Relaxed crystal structures

GdMoO4Br (P-1), relaxed in r2SCAN:
{"group": "P-1", "cell": {"a": 6.911, "b": 7.283, "c": 11.048, "alpha": 105.4, "beta": 107.39, "gamma": 92.94}, "sites": [["Gd", "2i", 0.1099, 0.3487, 0.2323], ["Gd", "2i", 0.1474, 0.1226, 0.7316], ["Mo", "2i", 0.2314, 0.814, 0.1336], ["Mo", "2i", 0.2742, 0.5929, 0.6289], ["O", "2i", 0.1047, 0.0173, 0.1795], ["O", "2i", 0.1236, 0.6516, 0.2006], ["O", "2i", 0.1586, 0.7932, 0.7003], ["O", "2i", 0.1688, 0.7291, 0.9612], ["O", "2i", 0.1729, 0.5091, 0.4547], ["O", "2i", 0.2125, 0.4184, 0.7009], ["O", "2i", 0.4609, 0.3527, 0.3276], ["O", "2i", 0.5031, 0.1323, 0.7937], ["Br", "2i", 0.2422, 0.014, 0.482], ["Br", "2i", 0.31, 0.2869, 0.0207]]}

Mo3Cr2MnB4 (Amm2), relaxed in r2SCAN:
{"group": "Amm2", "cell": {"a": 3.097, "b": 8.17, "c": 8.089}, "sites": [["Mo", "2a", 0, 0, 0], ["Mo", "4d", 0, 0.1778, 0.3254], ["Cr", "4e", 0.5, 0.2487, 0.5749], ["Mn", "2a", 0, 0, 0.6487], ["B", "2b", 0.5, 0, 0.2115], ["B", "2b", 0.5, 0, 0.4461], ["B", "4e", 0.5, 0.1124, 0.8188]]}

Mo3Cr2MnB4 (Pm), relaxed in r2SCAN:
{"group": "Pm", "cell": {"a": 5.754, "b": 3.09, "c": 5.752, "beta": 90.19}, "sites": [["Cr", "1b", 0.177, 0.5, 0.677], ["Mo", "1b", 0.8262, 0.5, 0.3261], ["Mo", "1b", 0.3225, 0.5, 0.1803], ["Mo", "1b", 0.6749, 0.5, 0.8197], ["Mn", "1a", 0.0039, 0, -0.005], ["Cr", "1a", 0.496, 0, 0.5032], ["B", "1a", 0.3808, 0, 0.881], ["B", "1a", 0.6127, 0, 0.1135], ["B", "1a", 0.12, 0, 0.4014], ["B", "1a", 0.8959, 0, 0.6174]]}

MoCr2B4 (Immm), relaxed in r2SCAN:
{"group": "Immm", "cell": {"a": 2.974, "b": 3.147, "c": 13.049}, "sites": [["Mo", "2a", 0, 0, 0], ["Cr", "4j", 0.5, 0, 0.1857], ["B", "4i", 0, 0, 0.4294], ["B", "4j", 0.5, 0, 0.3557]]}
